Relaxed crystal structures

Li3TaO4 (Pmn21), relaxed in r2SCAN:
{"group": "Pmn2_1", "cell": {"a": 6.51, "b": 5.606, "c": 4.895}, "sites": [["Li", "4b", 0.2456, 0.3398, 0.99], ["Li", "2a", 0.5, 0.8129, 0.9916], ["Ta", "2a", 0, 0.8366, -0.003], ["O", "4b", 0.2355, 0.6758, 0.8885], ["O", "2a", 0, 0.1542, 0.8895], ["O", "2a", 0.5, 0.1656, 0.8766]]}

Li3TaO4 (Pmn21), relaxed in PBE0:
{"group": "Pmn2_1", "cell": {"a": 6.506, "b": 5.606, "c": 4.935}, "sites": [["Li", "4b", 0.246, 0.3397, 0.99], ["Li", "2a", 0.5, 0.8131, 0.9917], ["Ta", "2a", 0, 0.8364, 0.9963], ["O", "4b", 0.2347, 0.6763, 0.8866], ["O", "2a", 0, 0.1526, 0.8875], ["O", "2a", 0.5, 0.1662, 0.8716]]}

K3TaO4 (Pmn21), relaxed in r2SCAN:
{"group": "Pmn2_1", "cell": {"a": 8.059, "b": 6.969, "c": 6.152}, "sites": [["K", "4b", 0.2417, 0.3243, 0.98], ["K", "2a", 0.5, 0.8435, 0.9779], ["Ta", "2a", 0, 0.8226, -0.0026], ["O", "4b", 0.1908, 0.6957, 0.9047], ["O", "2a", 0, 0.0768, 0.9046], ["O", "2a", 0.5, 0.1796, 0.7979]]}

AlTaO4 (P3121), relaxed in r2SCAN:
{"group": "P3_121", "cell": {"a": 5.596, "c": 12.288}, "sites": [["Al", "3a", 0.4788, 0, "1/3"], ["Ta", "3b", 0.4781, 0, "5/6"], ["O", "6c", 0.4228, 0.2445, 0.3992], ["O", "6c", 0.4217, 0.2574, 0.904]]}

Li3TaO4 (Pnma), relaxed in r2SCAN:
{"group": "Pnma", "cell": {"a": 11.023, "b": 6.476, "c": 5.188}, "sites": [["Li", "8d", 0.1692, 0.5064, 0.3235], ["Li", "4c", 0.4146, 0.75, 0.178], ["Ta", "4c", 0.4167, 0.25, 0.3231], ["O", "8d", 0.3358, 0.0169, 0.2081], ["O", "4c", 0.0749, 0.25, 0.2944], ["O", "4c", 0.0823, 0.75, 0.1829]]}
